Relaxed structures from a DFT study of interstitial Cr at the 30° Shockley partial in Si (Fd-3m)

They can include metastable forms and reference structures, such as a clean host or a free molecule. Learned potentials proposed many of the starting structures, and made any amorphous part.

The defect in the dipole's cell (CrSi576, net moment 4 μB), relaxed in r2SCAN:
577
Lattice="20.5541 -18.8822 0.9265 19.5229 18.8822 -0.7957 0 0 15.3992" pbc="T T T"
Si 11.992 9.026 -0.316
Si 27.565 9.826 -0.266
Si 16.497 5.888 -0.152
Si 25.375 6.676 -0.179
Si 25.359 9.024 -0.187
Si 14.231 9.809 -0.204
Si 14.257 12.177 -0.184
Si 16.55 3.532 -0.084
Si 23.219 3.534 -0.074
Si 23.166 5.886 -0.128
Si 18.722 6.669 -0.125
Si 18.704 9.025 -0.141
Si 20.927 9.808 -0.137
Si 20.937 12.164 -0.109
Si 23.157 12.95 -0.134
Si 16.498 12.953 -0.119
Si 23.193 15.305 -0.067
Si 21.013 2.742 -0.048
Si 16.557 15.313 -0.046
Si 18.8 16.106 -0.021
Si 12.382 -0.412 0.144
Si 18.916 -0.398 0.085
Si 14.554 0.388 0.072
Si 21.12 0.389 0.064
Si 12.426 -2.78 0.269
Si 25.761 -2.758 0.262
Si 28.087 -6.667 0.409
Si 10.289 -6.035 0.436
Si 10.286 -3.726 0.438
Si 30.323 -5.848 0.511
Si 30.325 -3.459 0.454
Si 8.049 -6.725 0.555
Si 5.878 -2.774 0.671
Si 32.592 -2.723 0.818
Si 5.953 -0.394 0.849
Si 3.788 0.408 0.939
Si 39.55 -0.408 1.063
Si 37.36 0.399 1.112
Si 32.792 -0.375 1.241
Si 4.067 2.762 1.163
Si 6.335 3.527 1.245
Si 6.38 5.892 1.323
Si 33.126 3.619 1.422
Si 33.138 5.957 1.477
Si 8.629 6.644 1.522
Si 28.693 6.723 1.615
Si 28.688 9.062 1.631
Si 10.877 9.835 1.584
Si 9.188 -0.625 1.719
Si 10.952 2.692 1.682
Si 30.916 2.898 1.665
Si 13.136 5.877 1.682
Si 26.497 5.902 1.734
Si 15.355 9.03 1.735
Si 24.25 9.802 1.748
Si 13.175 3.514 1.764
Si 26.532 3.549 1.793
Si 19.838 5.882 1.808
Si 15.366 6.668 1.758
Si 22.055 6.667 1.798
Si 22.034 9.019 1.784
Si 17.587 9.81 1.78
Si 17.605 12.17 1.809
Si 24.253 12.15 1.773
Si 19.834 12.954 1.826
Si 24.471 0.394 1.949
Si 17.678 2.744 1.863
Si 24.337 2.746 1.851
Si 19.894 3.528 1.868
Si 19.886 15.311 1.897
Si 22.112 16.107 1.881
Si 15.6 -0.401 2.045
Si 22.267 -0.403 1.981
Si 28.82 -0.391 1.951
Si 11.248 0.366 2.041
Si 17.804 0.392 2.007
Si 17.968 -16.114 2.091
Si 20.194 -15.319 2.076
Si 20.181 -3.536 2.119
Si 15.73 -2.754 2.133
Si 22.399 -2.754 2.126
Si 20.243 -12.962 2.15
Si 15.829 -12.153 2.202
Si 22.474 -12.179 2.169
Si 15.826 -9.805 2.229
Si 22.49 -9.82 2.2
Si 18.043 -9.025 2.194
Si 24.723 -9.042 2.25
Si 18.02 -6.672 2.183
Si 24.712 -6.68 2.229
Si 13.574 -5.905 2.245
Si 20.237 -5.89 2.175
Si 13.531 -3.552 2.196
Si 26.903 -3.532 2.228
Si 11.389 -9.062 2.348
Si 26.944 -5.895 2.308
Si 9.171 -2.885 2.329
Si 29.13 -2.716 2.312
Si 30.891 0.607 2.316
Si 29.202 -9.856 2.407
Si 11.377 -6.724 2.372
Si 31.449 -6.666 2.469
Si 6.942 -5.956 2.499
Si 6.962 -3.618 2.546
Si 33.696 -5.906 2.657
Si 33.741 -3.539 2.73
Si 7.257 0.363 2.698
Si 36.008 -2.772 2.81
Si 2.716 -0.407 2.857
Si 0.525 0.399 2.907
Si 36.274 -0.415 3.023
Si 34.107 0.399 3.105
Si 7.48 2.704 3.153
Si 34.2 2.775 3.302
Si 32.028 6.719 3.422
Si 9.751 3.43 3.539
Si 9.755 5.821 3.48
Si 29.789 6.024 3.543
Si 11.992 9.026 3.536
Si 29.77 3.713 3.554
Si 11.989 6.646 3.581
Si 14.229 9.814 3.648
Si 27.579 9.812 3.585
Si 14.318 2.734 3.73
Si 27.635 2.769 3.716
Si 16.492 5.884 3.699
Si 23.176 5.885 3.72
Si 18.718 6.667 3.725
Si 25.387 6.678 3.669
Si 18.703 9.024 3.707
Si 25.365 9.027 3.661
Si 20.927 9.809 3.712
Si 14.25 12.184 3.671
Si 20.943 12.166 3.739
Si 16.492 12.956 3.736
Si 23.166 12.952 3.714
Si 27.689 0.406 3.848
Si 21.021 2.742 3.801
Si 16.543 3.526 3.768
Si 23.227 3.531 3.776
Si 16.545 15.316 3.811
Si 23.215 15.309 3.778
Si 18.785 16.107 3.835
Si 18.956 -0.396 3.924
Si 25.52 -0.403 3.917
Si 21.159 0.39 3.904
Si 21.278 -16.116 3.994
Si 16.887 -15.31 4.038
Si 23.521 -15.323 4.021
Si 19.06 -2.75 4.033
Si 14.443 0.385 3.953
Si 16.921 -12.954 4.109
Si 23.579 -12.964 4.097
Si 19.141 -12.171 4.085
Si 19.149 -9.814 4.116
Si 21.374 -9.034 4.122
Si 21.354 -6.677 4.109
Si 16.907 -5.892 4.109
Si 23.58 -5.9 4.138
Si 16.852 -3.54 4.057
Si 23.526 -3.544 4.073
Si 12.419 -2.776 4.127
Si 25.746 -2.749 4.115
Si 12.23 -0.43 4.051
Si 25.821 -12.19 4.165
Si 12.51 -9.831 4.243
Si 25.846 -9.823 4.188
Si 14.716 -9.028 4.165
Si 14.696 -6.679 4.158
Si 28.087 -9.044 4.304
Si 28.093 -6.665 4.258
Si 10.246 -5.914 4.293
Si 10.228 -3.553 4.302
Si 30.344 -3.461 4.296
Si 8.046 -6.724 4.407
Si 30.331 -5.848 4.356
Si 5.918 -2.794 4.513
Si 6.133 -0.432 4.637
Si 32.626 -2.739 4.652
Si 3.925 0.39 4.743
Si 30.93 0.611 4.774
Si 39.486 -0.406 4.948
Si 32.987 -0.408 5.008
Si 37.29 0.399 5.009
Si 4.086 2.754 5.002
Si 6.349 3.517 5.079
Si 33.133 3.62 5.249
Si 6.388 5.885 5.163
Si 33.142 5.956 5.322
Si 30.933 2.873 5.38
Si 8.634 6.643 5.367
Si 10.876 9.838 5.434
Si 10.924 2.678 5.547
Si 13.126 5.866 5.535
Si 28.693 6.721 5.505
Si 28.688 9.059 5.503
Si 13.16 3.499 5.619
Si 26.53 3.552 5.642
Si 26.495 5.903 5.591
Si 15.359 6.661 5.608
Si 22.057 6.666 5.644
Si 15.353 9.024 5.582
Si 22.034 9.018 5.632
Si 17.586 9.806 5.629
Si 24.25 9.799 5.597
Si 24.248 12.147 5.627
Si 28.971 -0.366 5.703
Si 17.683 2.745 5.71
Si 24.336 2.746 5.71
Si 19.897 3.529 5.715
Si 19.841 5.883 5.656
Si 17.609 12.165 5.654
Si 19.838 12.953 5.671
Si 19.893 15.31 5.739
Si 22.121 16.107 5.721
Si 17.83 0.393 5.829
Si 24.442 0.393 5.837
Si 17.955 -16.115 5.949
Si 20.184 -15.318 5.932
Si 15.634 -0.402 5.851
Si 22.247 -0.403 5.859
Si 20.239 -12.961 6.003
Si 15.83 -12.152 6.048
Si 22.469 -12.175 6.022
Si 18.043 -9.024 6.046
Si 18.018 -6.672 6.037
Si 20.235 -5.891 6.028
Si 13.538 -3.556 6.044
Si 20.178 -3.537 5.971
Si 15.735 -2.755 5.975
Si 22.394 -2.755 5.979
Si 11.094 0.347 5.991
Si 15.827 -9.804 6.08
Si 22.49 -9.815 6.051
Si 24.724 -9.036 6.101
Si 24.717 -6.673 6.078
Si 13.579 -5.909 6.087
Si 26.917 -3.516 6.071
Si 29.153 -2.697 6.142
Si 11.388 -9.067 6.173
Si 11.381 -6.73 6.173
Si 26.952 -5.883 6.154
Si 29.203 -9.857 6.255
Si 31.445 -6.662 6.322
Si 9.145 -2.874 6.307
Si 6.936 -5.96 6.355
Si 6.944 -3.623 6.425
Si 33.689 -5.9 6.517
Si 33.73 -3.532 6.598
Si 35.992 -2.766 6.672
Si 2.776 -0.405 6.653
Si 0.582 0.399 6.714
Si 7.093 0.392 6.652
Si 36.154 -0.401 6.924
Si 9.144 -0.622 6.963
Si 33.948 0.425 7.025
Si 7.451 2.722 7.023
Si 34.161 2.786 7.158
Si 9.747 5.827 7.334
Si 32.03 6.72 7.269
Si 9.735 3.439 7.395
Si 29.841 3.552 7.383
Si 29.83 5.912 7.386
Si 11.985 6.646 7.431
Si 11.992 9.025 7.384
Si 27.567 9.822 7.434
Si 16.497 5.888 7.548
Si 25.378 6.675 7.52
Si 25.36 9.023 7.512
Si 14.231 9.809 7.495
Si 14.257 12.176 7.515
Si 27.836 0.424 7.64
Si 14.331 2.734 7.576
Si 27.653 2.768 7.556
Si 16.55 3.532 7.616
Si 23.222 3.533 7.628
Si 23.169 5.885 7.571
Si 18.722 6.669 7.574
Si 18.704 9.025 7.558
Si 20.927 9.808 7.562
Si 20.937 12.165 7.59
Si 23.157 12.95 7.565
Si 16.499 12.953 7.58
Si 23.193 15.306 7.632
Si 25.628 -0.398 7.736
Si 21.015 2.741 7.653
Si 16.559 15.312 7.652
Si 18.801 16.107 7.679
Si 21.292 -16.116 7.836
Si 12.382 -0.413 7.844
Si 18.918 -0.398 7.786
Si 14.554 0.388 7.772
Si 21.123 0.388 7.766
Si 16.864 -15.315 7.893
Si 23.532 -15.325 7.861
Si 23.585 -12.966 7.941
Si 19.135 -12.173 7.936
Si 16.845 -3.537 7.909
Si 23.534 -3.537 7.92
Si 19.053 -2.751 7.885
Si 16.912 -12.957 7.961
Si 25.827 -12.196 8.009
Si 19.149 -9.816 7.966
Si 25.848 -9.827 8.035
Si 14.711 -9.032 8.015
Si 21.374 -9.033 7.973
Si 14.686 -6.682 8.011
Si 21.359 -6.675 7.958
Si 16.898 -5.891 7.961
Si 23.585 -5.895 7.987
Si 12.426 -2.78 7.969
Si 25.759 -2.747 7.959
Si 12.496 -9.816 8.094
Si 28.089 -6.664 8.108
Si 10.29 -6.035 8.135
Si 10.287 -3.727 8.137
Si 30.326 -3.448 8.15
Si 28.086 -9.044 8.153
Si 30.323 -5.839 8.209
Si 8.05 -6.728 8.255
Si 5.877 -2.774 8.37
Si 32.597 -2.72 8.522
Si 5.952 -0.394 8.548
Si 3.787 0.408 8.638
Si 39.552 -0.408 8.76
Si 37.362 0.399 8.81
Si 4.067 2.762 8.862
Si 6.335 3.527 8.944
Si 32.823 -0.378 8.963
Si 6.38 5.892 9.022
Si 33.117 3.612 9.126
Si 33.137 5.95 9.174
Si 8.629 6.645 9.221
Si 28.699 6.716 9.309
Si 28.69 9.055 9.331
Si 10.876 9.837 9.282
Si 9.187 -0.625 9.418
Si 10.951 2.692 9.382
Si 30.909 2.88 9.351
Si 13.136 5.877 9.382
Si 26.501 5.903 9.433
Si 15.355 9.03 9.434
Si 24.25 9.802 9.446
Si 13.175 3.514 9.464
Si 26.541 3.551 9.484
Si 19.839 5.883 9.508
Si 15.366 6.668 9.457
Si 22.056 6.667 9.496
Si 22.035 9.02 9.483
Si 17.587 9.81 9.48
Si 17.605 12.17 9.508
Si 24.253 12.15 9.472
Si 19.835 12.954 9.525
Si 28.826 -0.383 9.645
Si 24.481 0.394 9.646
Si 17.678 2.744 9.563
Si 24.345 2.747 9.551
Si 19.894 3.528 9.567
Si 19.886 15.311 9.597
Si 22.112 16.107 9.581
Si 15.6 -0.401 9.745
Si 22.276 -0.4 9.683
Si 11.248 0.366 9.741
Si 17.805 0.392 9.707
Si 17.969 -16.115 9.788
Si 20.194 -15.319 9.774
Si 20.244 -12.962 9.849
Si 20.183 -3.535 9.818
Si 15.73 -2.754 9.833
Si 22.4 -2.753 9.825
Si 15.826 -12.155 9.901
Si 22.474 -12.179 9.868
Si 15.826 -9.806 9.929
Si 22.49 -9.82 9.9
Si 18.042 -9.025 9.894
Si 24.723 -9.042 9.949
Si 18.02 -6.672 9.883
Si 24.712 -6.68 9.928
Si 13.574 -5.906 9.944
Si 20.238 -5.89 9.875
Si 13.531 -3.553 9.895
Si 26.902 -3.53 9.924
Si 30.887 0.614 9.925
Si 11.389 -9.063 10.047
Si 26.943 -5.893 10.006
Si 9.171 -2.885 10.028
Si 29.125 -2.709 10.009
Si 29.202 -9.855 10.105
Si 11.378 -6.725 10.071
Si 31.449 -6.663 10.165
Si 6.942 -5.957 10.198
Si 6.962 -3.618 10.245
Si 33.698 -5.908 10.357
Si 33.744 -3.544 10.428
Si 7.256 0.363 10.397
Si 36.012 -2.774 10.51
Si 2.717 -0.407 10.557
Si 0.526 0.399 10.606
Si 36.292 -0.419 10.726
Si 34.13 0.388 10.808
Si 7.48 2.704 10.853
Si 34.208 2.766 10.996
Si 32.03 6.719 11.118
Si 9.75 3.43 11.238
Si 29.785 3.711 11.246
Si 9.754 5.822 11.179
Si 29.793 6.022 11.244
Si 11.992 9.027 11.234
Si 11.989 6.646 11.28
Si 14.229 9.813 11.348
Si 27.58 9.813 11.281
Si 14.318 2.734 11.43
Si 27.644 2.781 11.413
Si 16.492 5.884 11.398
Si 23.177 5.887 11.419
Si 18.718 6.667 11.424
Si 25.387 6.68 11.366
Si 18.703 9.024 11.407
Si 25.365 9.029 11.36
Si 20.927 9.809 11.411
Si 14.251 12.182 11.371
Si 20.943 12.166 11.438
Si 16.493 12.955 11.436
Si 23.166 12.952 11.413
Si 27.699 0.421 11.537
Si 21.023 2.744 11.5
Si 16.543 3.526 11.467
Si 23.23 3.534 11.472
Si 16.546 15.314 11.512
Si 23.215 15.309 11.477
Si 18.786 16.107 11.535
Si 18.957 -0.396 11.623
Si 25.531 -0.4 11.618
Si 21.161 0.391 11.602
Si 21.279 -16.116 11.692
Si 16.891 -15.311 11.736
Si 23.521 -15.323 11.72
Si 19.061 -2.749 11.733
Si 12.23 -0.43 11.75
Si 14.443 0.385 11.652
Si 16.923 -12.955 11.807
Si 23.579 -12.964 11.796
Si 19.142 -12.171 11.783
Si 19.15 -9.814 11.815
Si 21.374 -9.033 11.821
Si 21.355 -6.676 11.808
Si 16.908 -5.892 11.809
Si 23.581 -5.898 11.838
Si 16.853 -3.539 11.757
Si 23.528 -3.542 11.772
Si 12.419 -2.775 11.826
Si 25.749 -2.747 11.812
Si 25.821 -12.19 11.864
Si 12.511 -9.831 11.942
Si 25.846 -9.823 11.887
Si 14.717 -9.028 11.864
Si 14.697 -6.679 11.857
Si 28.086 -9.044 12.003
Si 28.093 -6.665 11.956
Si 10.246 -5.914 11.992
Si 10.227 -3.553 12.001
Si 30.342 -3.459 11.99
Si 8.046 -6.723 12.106
Si 30.331 -5.848 12.055
Si 5.918 -2.793 12.213
Si 6.132 -0.432 12.336
Si 32.627 -2.742 12.35
Si 3.925 0.39 12.443
Si 30.946 0.593 12.395
Si 33.001 -0.413 12.704
Si 39.492 -0.408 12.651
Si 37.299 0.398 12.712
Si 4.086 2.754 12.702
Si 6.349 3.517 12.778
Si 33.15 3.618 12.945
Si 6.388 5.885 12.863
Si 33.146 5.956 13.017
Si 30.951 2.868 13.074
Si 8.634 6.643 13.066
Si 10.876 9.837 13.133
Si 10.924 2.678 13.247
Si 13.126 5.867 13.235
Si 28.69 6.728 13.197
Si 28.688 9.065 13.202
Si 13.159 3.5 13.318
Si 26.529 3.559 13.332
Si 26.493 5.909 13.291
Si 15.359 6.661 13.307
Si 22.057 6.667 13.342
Si 15.353 9.024 13.282
Si 22.034 9.019 13.332
Si 17.587 9.806 13.329
Si 24.249 9.8 13.296
Si 24.248 12.147 13.327
Si 28.973 -0.398 13.386
Si 17.683 2.745 13.409
Si 24.335 2.75 13.408
Si 19.897 3.53 13.413
Si 19.841 5.883 13.355
Si 17.609 12.165 13.355
Si 19.839 12.952 13.372
Si 19.893 15.31 13.439
Si 22.122 16.107 13.421
Si 17.829 0.393 13.528
Si 24.44 0.398 13.53
Si 17.959 -16.116 13.647
Si 20.187 -15.318 13.631
Si 15.634 -0.401 13.55
Si 22.246 -0.402 13.558
Si 20.239 -12.961 13.702
Si 15.833 -12.152 13.746
Si 22.469 -12.175 13.721
Si 18.044 -9.024 13.745
Si 18.019 -6.672 13.737
Si 20.236 -5.891 13.727
Si 13.538 -3.556 13.744
Si 20.179 -3.536 13.671
Si 15.735 -2.755 13.674
Si 22.395 -2.754 13.678
Si 11.093 0.347 13.691
Si 15.827 -9.803 13.779
Si 22.49 -9.816 13.75
Si 24.724 -9.038 13.8
Si 24.716 -6.675 13.777
Si 13.579 -5.908 13.786
Si 26.913 -3.523 13.769
Si 29.153 -2.718 13.848
Si 11.389 -9.065 13.87
Si 11.381 -6.728 13.872
Si 26.951 -5.889 13.854
Si 29.203 -9.857 13.954
Si 31.445 -6.663 14.021
Si 9.145 -2.874 14.007
Si 6.936 -5.959 14.053
Si 6.944 -3.622 14.125
Si 33.689 -5.902 14.217
Si 33.73 -3.533 14.295
Si 35.992 -2.766 14.371
Si 2.777 -0.406 14.354
Si 0.584 0.398 14.417
Si 7.093 0.392 14.351
Si 36.158 -0.403 14.625
Si 9.144 -0.622 14.663
Si 33.948 0.429 14.716
Si 7.451 2.722 14.723
Si 34.17 2.789 14.856
Si 9.747 5.827 15.033
Si 32.045 6.727 14.966
Cr 30.448 1.01 15.115
Si 9.735 3.439 15.095
Si 29.822 3.597 15.081
Si 29.837 5.953 15.085
Si 11.985 6.647 15.131
Si 27.805 0.421 15.344
Si 14.331 2.735 15.276
Si 27.636 2.778 15.255
Si 25.601 -0.412 15.434
Si 21.292 -16.116 15.536
Si 16.873 -15.314 15.592
Si 23.532 -15.325 15.561
Si 23.584 -12.966 15.64
Si 19.137 -12.172 15.636
Si 16.845 -3.537 15.609
Si 23.532 -3.538 15.62
Si 19.053 -2.75 15.584
Si 16.914 -12.956 15.66
Si 25.827 -12.197 15.708
Si 19.15 -9.815 15.666
Si 25.848 -9.828 15.735
Si 14.713 -9.029 15.714
Si 21.374 -9.033 15.672
Si 14.687 -6.68 15.71
Si 21.358 -6.675 15.658
Si 16.899 -5.89 15.66
Si 23.585 -5.896 15.687
Si 12.498 -9.809 15.792
Si 28.086 -9.046 15.853
